Relaxed structures: amorphous Sb28Ge27Se39Te6

A learned potential made each cell by melting and quenching, and DFT then relaxed it at 0 K.

A cell of the glass, with its volume free (27 Ge, 28 Sb, 39 Se and 6 Te atoms), relaxed in r2SCAN+rVV10:
100
Lattice="14.4124 0 0 0 14.4124 0 0 0 14.4124" pbc="T T T"
Ge 11.884 2.823 0.148
Ge 0.74 9.721 0.101
Se 12.918 0.61 0.151
Sb 1.079 1.033 0.349
Te 1.554 3.928 0.646
Sb 9.247 12.685 0.57
Se 6.056 7.578 0.67
Te 10.143 6.445 0.757
Te 1.41 12.156 0.92
Ge 7.613 5.755 0.989
Sb 11.176 10.575 0.97
Sb 9.407 2.915 1.276
Se 4.839 2.065 1.371
Se 7.3 11.193 1.534
Ge 4.008 4.345 1.697
Sb 13.835 8.375 1.931
Se 12.909 3.958 2.019
Sb 8.354 0.806 2.916
Sb 1.825 7.22 2.946
Sb 13.857 11.439 3.049
Ge 6.31 2.489 3.182
Sb 0.851 0.842 3.253
Ge 7.133 4.865 3.29
Ge 10.109 10.058 3.426
Se 4.146 13.268 3.398
Ge 11.073 4.214 3.625
Sb 12.641 14.167 3.556
Se 3.264 4.119 4.149
Se 8.857 8.125 4.096
Sb 6.331 8.83 4.154
Se 5.509 6.347 4.358
Ge 1.02 3.298 4.464
Ge 0.349 5.758 4.643
Se 12.333 6.219 4.587
Se 2.813 9.111 4.563
Se 12.188 9.674 4.733
Se 9.51 11.984 4.763
Sb 5.984 12.447 4.983
Ge 2.616 14.101 5.116
Se 11.871 2.447 5.316
Sb 4.887 2.006 5.399
Sb 8.583 4.351 5.508
Te 0.9 11.857 5.492
Sb 9.315 1.525 5.613
Sb 13.644 14.057 6.31
Se 6.622 0.143 6.392
Ge 10.97 10.955 6.38
Se 0.924 2.774 6.797
Ge 2.348 8.3 6.764
Sb 5.993 4.305 6.888
Sb 11.144 5.902 6.908
Se 0.993 6.342 6.873
Se 4.531 11.373 6.877
Sb 6.193 9.368 7.101
Ge 12.376 3.47 7.715
Se 4.386 7.624 7.85
Se 9.947 9.295 7.795
Ge 3.021 1.942 7.875
Sb 12.386 8.245 7.969
Sb 12.266 12.354 8.205
Se 9.863 13.344 8.463
Te 1.211 9.866 8.567
Se 10.15 2.746 8.687
Se 8.59 6.397 8.812
Se 2.849 4.111 9.137
Te 6.693 2.606 9.187
Se 1.813 0.168 9.309
Ge 14.257 1.863 9.551
Ge 10.561 0.746 9.862
Sb 3.574 9.922 10.147
Se 5.347 13.479 10.217
Ge 7.778 4.826 10.383
Se 12.733 0.133 10.543
Ge 4.715 3.773 10.504
Se 12.011 5.042 10.487
Ge 12.132 7.431 10.498
Sb 7.734 8.264 10.468
Se 5.761 5.83 11.246
Sb 10.288 9.192 11.379
Sb 2.461 7.617 11.497
Sb 3.265 14.186 11.651
Ge 14.16 7.889 11.815
Se 9.224 0.817 11.865
Se 0.27 2.675 11.982
Se 2.506 11.538 11.982
Sb 9.093 12.634 12.028
Se 9.217 4.408 12.208
Ge 6.439 12.648 12.179
Ge 2.195 4.255 12.37
Se 4.084 2.549 12.452
Se 6.101 10.176 12.46
Ge 12.931 4.364 12.635
Se 13.708 10.071 12.649
Se 13.78 6.406 13.711
Sb 7.312 3.533 13.785
Se 2.748 8.449 13.938
Se 5.183 13.624 13.921
Ge 9.827 8.734 13.961
Ge 4.031 11.217 14.041
Ge 7.447 9.371 14.392

A cell of the glass, with its volume free (27 Ge, 28 Sb, 39 Se and 6 Te atoms), relaxed in r2SCAN+rVV10:
100
Lattice="14.2982 0 0 0 14.2982 0 0 0 14.2982" pbc="T T T"
Se 13.952 9.208 0.001
Ge 4.443 13.028 0.028
Te 2.501 6.844 0.62
Se 7.876 8.067 0.602
Se 2.876 11.13 0.728
Ge 10.283 8.205 0.862
Sb 11.482 11.625 0.896
Se 2.92 0.554 0.975
Sb 11.142 5.629 1.056
Sb 11.565 0.886 1.209
Sb 9.279 13.421 1.774
Ge 0.334 0.963 1.894
Se 5.927 12.615 1.995
Se 7.44 2.994 2.443
Ge 4.738 8.98 2.75
Sb 4.921 2.563 2.873
Se 10.979 2.74 2.892
Sb 13.961 6.029 2.912
Ge 7.505 7.562 2.856
Se 13.015 13.452 2.883
Se 5.349 6.587 3.047
Sb 10.764 9.732 2.998
Sb 0.702 10.794 3.38
Ge 5.115 14.268 3.519
Se 6.957 9.777 3.711
Se 0.843 2.42 3.783
Se 9.235 6.461 3.971
Sb 13.208 8.62 4.008
Sb 8.825 1.393 4.139
Sb 2.762 13.375 4.259
Se 1.672 6.032 4.655
Sb 2.825 9.296 4.659
Se 12.415 5.183 4.895
Sb 7.227 4.947 5.015
Sb 12.574 1.253 5.176
Ge 10.208 11.932 5.174
Se 6.721 14.094 5.323
Se 4.725 3.084 5.454
Sb 2.258 1.352 5.91
Ge 0.127 11.3 5.999
Sb 4.185 11.589 6.019
Ge 6.446 9.598 6.213
Ge 14.24 5.786 6.291
Se 10.485 14.249 6.272
Te 8.951 3.23 6.355
Ge 12.032 10.834 6.594
Ge 6.676 7.07 6.703
Te 0.048 13.884 6.819
Ge 6.1 1.554 7.03
Te 8.657 10.783 7.127
Sb 11.433 8.289 7.162
Se 4.392 6.839 7.443
Sb 2.128 10.087 7.391
Ge 12.684 2.771 7.567
Se 0.566 3.902 7.649
Se 13.921 7.604 7.78
Se 4.159 0.102 7.98
Se 11.304 4.607 8.349
Sb 4.556 4.599 8.711
Se 8.086 7.005 8.721
Se 12.024 11.651 8.931
Se 5.565 9.787 9.337
Sb 10.323 13.766 9.351
Ge 12.464 1.13 9.493
Ge 10.792 9.407 9.612
Te 1.49 12.105 9.657
Se 1.679 1.849 9.826
Se 6.903 13.575 10.1
Ge 3.866 0.758 10.305
Sb 7.018 5.124 10.267
Ge 0.163 14.29 10.379
Se 2.89 5.583 10.501
Ge 10.771 4.054 10.591
Se 9.112 2.23 10.665
Ge 7.423 8.73 10.67
Ge 5.54 11.676 10.747
Se 12.905 8.609 10.797
Ge 0.542 3.933 10.951
Se 5.173 2.457 11.474
Se 12.527 2.556 11.483
Ge 3.445 12.825 11.482
Se 2.735 9.17 11.751
Ge 10.422 6.212 11.903
Se 6.1 6.841 11.95
Se 10.332 12.949 11.882
Ge 7.975 13.177 12.228
Ge 12.649 10.39 12.447
Sb 3.873 4.557 12.694
Sb 0.63 7.477 12.675
Se 6.793 11.057 12.731
Sb 1.398 11.298 12.694
Ge 2.295 1.101 12.965
Te 14.186 14.151 12.994
Sb 9.627 2.207 13.247
Se 12.575 5.612 13.166
Se 1.464 3.467 13.345
Se 10.318 9.835 13.367
Sb 8.793 4.907 13.8
Sb 4.188 9.005 14.141
Sb 7.469 0.596 14.218

A cell of the glass, with its volume free (27 Ge, 28 Sb, 39 Se and 6 Te atoms), relaxed in r2SCAN+rVV10:
100
Lattice="14.3872 0 0 0 14.3872 0 0 0 14.3872" pbc="T T T"
Se 1.853 10.144 0.19
Sb 7.664 2.09 0.281
Se 5.9 10.065 0.429
Se 11.656 11.791 0.604
Ge 11.422 3.692 0.728
Sb 0.334 6.251 0.927
Sb 9.692 9.952 0.858
Ge 13.399 10.197 1.194
Se 2.445 13.925 1.257
Ge 2.613 4.885 1.372
Te 11.683 7.996 1.373
Sb 8.547 13.882 1.547
Se 5.156 2.492 1.628
Sb 4.325 6.999 1.594
Ge 1.947 8.271 1.727
Ge 9.604 4.816 2.008
Sb 13.631 2.938 2.132
Se 7.877 7.828 2.29
Se 13.214 0.389 2.382
Sb 6.052 13.296 2.875
Se 8.267 3.08 2.976
Sb 3.742 0.797 3.084
Sb 5.246 10.53 3.078
Sb 9.751 11.141 3.48
Sb 10.023 1.129 3.565
Se 2.368 3.935 3.568
Ge 9.615 6.763 3.659
Se 13.76 10.622 3.813
Ge 1.268 9.083 4.018
Ge 7.647 9.546 3.967
Se 4.49 7.16 4.184
Se 11.995 3.576 4.426
Sb 11.56 9.101 4.511
Ge 2.631 5.893 4.902
Se 0.501 6.998 4.955
Se 7.686 5.838 5.276
Se 12.261 14.124 5.448
Te 6.646 12.588 5.521
Sb 2.09 12.918 5.456
Sb 3 10.22 5.719
Ge 12.902 1.988 5.885
Sb 8.463 1.266 6.018
Se 0.847 2.243 6.109
Ge 7.791 8.159 6.102
Ge 4.431 13.484 6.642
Te 4.584 1.702 6.73
Se 10.863 10.492 6.745
Sb 9.253 4.1 6.77
Se 3.519 5.216 6.968
Se 11.295 6.717 7.33
Se 5.788 8.676 7.316
Sb 10.547 14.239 7.54
Ge 9.792 8.523 7.565
Sb 0.435 13.091 7.836
Se 11.694 2.312 8.034
Se 13.918 9.04 8.02
Se 14.151 5.024 8.159
Ge 0.949 1.33 8.35
Sb 2.06 9.242 8.364
Ge 2.002 6.138 8.644
Se 8.445 11.644 8.586
Te 7.515 3.323 8.811
Ge 4.625 12.242 8.806
Ge 6.38 10.376 8.884
Ge 12.907 7.061 9.271
Sb 3.424 1.583 9.354
Sb 13.666 2.923 9.837
Sb 6.883 5.842 9.762
Sb 2.163 11.816 9.778
Ge 9.246 8.582 10
Sb 3.427 4.396 10.244
Sb 12.032 11.459 10.168
Se 5.685 13.872 10.25
Se 9.393 0.453 10.372
Ge 7.873 13.014 10.481
Se 9.359 6.227 10.61
Se 13.127 0.072 10.837
Se 7.043 9.117 10.832
Se 11.051 9.32 11.356
Se 14.069 11.04 11.741
Se 4.477 11.117 11.874
Se 2.261 0.027 11.954
Se 1.464 4.311 11.971
Sb 10.943 13.458 12.038
Se 6.547 2.108 12.062
Sb 5.711 4.495 12.214
Sb 1.052 6.873 12.571
Se 8.198 12.024 12.605
Ge 0.075 13.36 12.636
Se 3.717 7.291 12.766
Te 11.96 4.99 12.899
Ge 9.994 6.841 13.115
Ge 3.889 9.584 13.508
Ge 5.847 12.402 13.565
Se 14.269 2.176 13.847
Ge 2.184 1.303 13.996
Ge 3.728 3.286 14.16
Se 10.425 1.672 14.286
Ge 12.777 0.163 14.375
Te 8.003 5.374 14.355

A cell of the glass, with its volume free (27 Ge, 28 Sb, 39 Se and 6 Te atoms), relaxed in r2SCAN+rVV10:
100
Lattice="14.2742 0 0 0 14.2742 0 0 0 14.2742" pbc="T T T"
Sb 4.425 1.275 0.119
Se 0.595 13.549 0.065
Sb 5.748 6.749 0.477
Se 6.556 14.109 0.505
Sb 10.778 2.502 0.696
Sb 2.913 8.233 0.709
Se 0.725 9.841 0.883
Se 10.148 0.06 1.072
Sb 1.74 5.651 1.431
Sb 9.553 6.555 1.501
Sb 7.278 4.746 1.849
Ge 12.233 6.826 1.828
Ge 12.582 9.396 1.816
Ge 5.874 10.782 1.848
Se 13.541 2.535 2.048
Se 3.786 11.927 1.993
Sb 9.092 9.144 2.513
Sb 13.207 12.64 2.58
Se 2.27 1.098 2.802
Se 3.832 4.678 2.92
Ge 6.136 14.161 2.888
Ge 1.166 10.938 3.156
Se 7.544 12.084 3.241
Sb 6.067 8.531 3.324
Se 7.706 1.692 3.418
Se 12.812 5.501 3.717
Sb 14.019 0.806 3.98
Ge 3.886 13.476 4.035
Sb 0.943 6.659 4.1
Se 3.388 8.626 4.215
Ge 2.973 2.894 4.258
Te 13.65 9.102 4.28
Ge 9.677 14.192 4.332
Se 11.207 1.962 4.506
Se 11.436 12.001 4.537
Sb 6.834 5.603 4.8
Sb 9.698 5.644 4.753
Sb 10.17 8.498 5.08
Ge 6.728 10.451 5.086
Ge 6.989 2.969 5.381
Se 1.177 3.675 5.655
Te 4.65 1.893 6.054
Te 4.91 11.703 6.413
Ge 3.261 9.497 6.513
Se 8.383 9.717 6.574
Se 0.329 12.577 6.616
Se 8.68 14.017 6.679
Ge 12.22 11.948 6.85
Sb 11.197 2.763 7.012
Ge 8.597 2.112 7.116
Ge 4.663 5.979 7.14
Se 10.477 5.268 7.169
Ge 0.688 9.562 7.235
Te 0.779 6.871 7.375
Se 4.816 8.277 7.885
Se 12.102 9.71 7.914
Sb 1.812 2.568 7.982
Sb 11.203 13.996 8.341
Se 6.808 5.6 8.462
Ge 0.685 12.398 8.981
Se 14.021 3.638 9.221
Se 3.344 4.383 9.158
Se 2.899 13.357 9.19
Te 5.9 0.543 9.504
Ge 1.215 5.519 9.509
Se 7.732 11.423 9.472
Sb 7.825 2.625 9.619
Se 1.036 10.135 9.634
Ge 9.904 12.264 9.943
Sb 11.854 6.872 9.983
Se 9.725 8.376 10.093
Ge 11.289 10.235 10.152
Se 13.306 13.61 10.153
Sb 4.037 11.238 10.296
Sb 10.34 1.646 10.634
Se 10.639 4.655 10.638
Ge 6.619 6.03 10.812
Se 6.438 8.438 11.099
Sb 2.073 1.218 11.172
Sb 6.399 12.648 11.325
Sb 4.752 2.22 11.591
Se 0.925 6.26 11.734
Se 9.532 13.7 11.87
Ge 8.774 5.383 11.995
Sb 3.056 7.791 12.009
Sb 12.765 10.13 12.426
Sb 4.594 5.369 12.497
Ge 11.977 7.545 12.602
Se 3.006 11.48 12.681
Se 12.372 2.125 12.889
Ge 9.556 7.38 13.249
Ge 2.736 13.81 13.167
Se 1.771 2.855 13.317
Te 8.254 3.17 13.306
Ge 7.31 8.437 13.314
Se 10.552 10.884 13.55
Ge 11.518 13.236 13.502
Se 6.95 10.73 13.92
Se 13.052 5.888 14.048
Ge 0.001 1.591 14.263

A cell of the glass, with its volume free (27 Ge, 28 Sb, 39 Se and 6 Te atoms), relaxed in r2SCAN+rVV10:
100
Lattice="14.3013 0 0 0 14.3013 0 0 0 14.3013" pbc="T T T"
Se 1.568 12.996 0.299
Sb 10.467 12.346 0.392
Sb 4.29 10.166 0.545
Ge 1.41 9.413 0.562
Ge 2.031 1.003 0.773
Sb 8.281 10.729 1.337
Sb 0.463 3.11 1.366
Ge 2.916 4.401 1.674
Ge 4.803 2.794 1.843
Sb 6.23 12.632 1.916
Se 10.989 8.474 2.042
Ge 11.336 6.133 2.114
Sb 8.949 4.889 2.271
Ge 0.545 11.657 2.28
Se 3.705 0.747 2.479
Se 10.515 2.74 2.452
Se 0.762 7.976 2.496
Se 6.251 7.208 2.621
Sb 10.635 13.911 2.795
Se 13.587 13.731 3.163
Sb 4.783 9.417 3.257
Se 7.986 14.197 3.354
Se 6.397 3.142 3.616
Ge 2.714 7.832 3.822
Ge 3.17 5.431 3.873
Se 12.856 5.531 3.875
Se 2.524 11.652 3.899
Sb 0.264 1.927 4.056
Se 10.495 11.606 4.144
Ge 12.161 3.259 4.159
Sb 8.176 8.092 4.191
Se 13.401 10.097 4.703
Se 9.042 5.745 4.904
Ge 5.074 4.462 5.079
Ge 8.245 12.407 5.147
Se 1.572 4.322 5.363
Ge 1.288 10.451 5.564
Sb 12.586 12.396 5.649
Ge 8.679 1.86 5.69
Te 5.309 13.363 5.832
Sb 2.89 0.461 5.941
Se 2.255 8.388 6.134
Se 6.576 8.208 6.277
Ge 3.477 3.079 6.414
Se 11.044 3.124 6.363
Se 9.339 13.952 6.77
Sb 6.638 5.653 6.907
Ge 8.952 9.923 7.283
Ge 12.046 1.084 7.46
Se 0.733 11.611 7.614
Se 7.138 2.369 7.702
Te 0.303 2.062 7.814
Se 10.158 7.75 8.013
Sb 12.555 8.929 8.064
Se 4.295 6.321 8.165
Te 11.259 11.42 8.155
Sb 6.719 14.14 8.23
Sb 2.395 13.853 8.651
Sb 0.756 4.666 8.938
Sb 3.581 3.905 8.98
Se 4.086 11.717 9.041
Ge 2.238 9.985 9.179
Sb 9.392 3.967 9.408
Se 7.746 10.435 9.42
Ge 5.846 8.248 9.489
Se 4.616 0.787 9.823
Te 11.181 1.796 9.921
Se 7.418 6.502 10.334
Ge 9.623 7.749 10.596
Se 12.944 8.507 10.616
Se 11.066 5.651 10.744
Sb 8.889 13.864 10.825
Ge 2.6 7.038 11.109
Sb 9.77 11.081 11.079
Sb 0.249 1.581 11.378
Se 0.111 4.178 11.392
Se 12.845 12.704 11.417
Sb 3.748 13.1 11.437
Se 8.132 3.1 11.493
Se 1.69 10.663 11.529
Se 4.472 8.724 11.562
Ge 13.656 10.487 11.739
Se 3.857 5.106 12.039
Sb 6.516 12.633 12.138
Ge 6.964 5.055 12.556
Te 2.997 1.723 12.749
Sb 7.643 10.107 12.935
Ge 10.672 4.459 13.01
Se 1.499 7.257 13.427
Sb 9.403 0.45 13.574
Te 12.856 1.48 13.626
Sb 5.96 2.415 13.841
Se 8.96 6.077 13.84
Ge 11.108 8.115 13.834
Sb 5.589 7.813 13.878
Ge 13.213 13.083 13.901
Se 13.167 9.832 13.981
Ge 3.484 6.099 14.213
Ge 6.858 14.245 14.199
Se 12.476 5.955 14.262

A cell of the glass, with its volume free (27 Ge, 28 Sb, 39 Se and 6 Te atoms), relaxed in r2SCAN+rVV10:
100
Lattice="14.4079 0 0 0 14.4079 0 0 0 14.4079" pbc="T T T"
Se 6.251 3.823 0.001
Se 8.539 11.731 0.011
Se 2.539 3.094 0.727
Sb 0.984 13.598 0.941
Se 12.015 10.307 0.992
Sb 5.648 6.577 1.058
Se 2.184 9.159 1.264
Sb 3.364 0.734 1.431
Ge 4.23 10.237 1.372
Sb 9.804 4.349 1.707
Ge 10.202 11.703 1.726
Sb 13.533 1.099 2.002
Sb 12.151 7.881 1.958
Ge 13.835 5.387 2.106
Ge 7.218 3.739 2.241
Ge 0.738 3.255 2.285
Sb 9.337 7.185 2.324
Se 6.018 8.979 2.411
Sb 10.309 14.367 2.469
Se 4.118 12.177 2.735
Sb 7.48 13.985 3.029
Se 5.967 5.414 3.407
Se 9.053 10.627 3.56
Se 6.617 1.937 3.721
Se 14.379 10.751 3.901
Te 0.858 6.476 4.078
Sb 2.759 0.6 4.29
Ge 0.03 0.001 4.539
Sb 10.038 2.659 4.517
Sb 2.102 3.38 4.588
Te 12.35 4.302 4.599
Sb 13.206 8.498 4.651
Ge 5.255 8.566 4.823
Se 2.912 9.032 4.839
Ge 3.467 11.337 4.955
Ge 10.998 10.442 5.062
Sb 11.31 13.276 5.147
Se 6.059 10.778 5.737
Sb 8.448 13.05 5.683
Se 8.887 6.433 5.849
Sb 14.154 2.442 5.902
Sb 14.132 12.069 6.184
Ge 8.676 4.075 6.39
Se 6.331 3.46 6.825
Sb 11.056 1.227 6.913
Sb 6.196 6.894 7.05
Sb 2.327 13.029 6.984
Te 9.777 9.94 7.428
Se 8.615 0.603 7.473
Ge 7.173 9.443 7.465
Se 12.683 6.587 7.707
Se 2.107 4.462 8.108
Sb 10.116 6.702 8.271
Se 9.843 4.013 8.449
Se 3.915 7.362 8.436
Te 2.919 10.54 8.438
Ge 0.881 2.351 8.453
Te 5.511 13.765 8.65
Se 0.473 13.617 9.025
Se 13.939 9.577 9.111
Ge 6.062 3.886 9.159
Se 11.266 12.553 9.601
Ge 12.298 0.53 9.75
Ge 3.673 4.031 9.807
Ge 12.924 5.445 9.769
Se 6.814 10.164 9.775
Ge 4.885 11.558 9.836
Se 13.395 3.094 9.898
Te 7.278 6.112 9.866
Ge 0.851 11.436 9.929
Sb 9.053 13.596 10.546
Ge 5.072 0.841 10.745
Se 10.204 1.491 10.767
Se 2.988 1.973 10.81
Se 6.903 2.345 10.79
Se 0.437 6.295 10.791
Sb 4.87 7.556 10.821
Se 10.911 5.788 11.056
Ge 12.431 11.104 11.314
Se 10.44 9.695 11.395
Ge 14.139 8.591 11.463
Se 3.824 5.342 11.795
Se 2.291 8.898 11.84
Ge 13.104 0.335 12.223
Ge 4.176 11.935 12.225
Sb 1.547 11.389 12.572
Ge 0.611 4.448 12.818
Sb 11.308 7.743 12.816
Se 5.278 14.013 12.761
Se 1.044 14.363 12.826
Ge 9.717 13.391 13.166
Se 12.081 12.789 13.344
Sb 8.595 4.594 13.432
Se 12.617 4.187 13.737
Se 5.389 10.434 13.663
Ge 12.339 1.862 14.034
Sb 8.426 7.491 13.99
Ge 2.961 7.464 14.055
Sb 9.743 1.424 14.362
Se 0.745 6.372 14.393
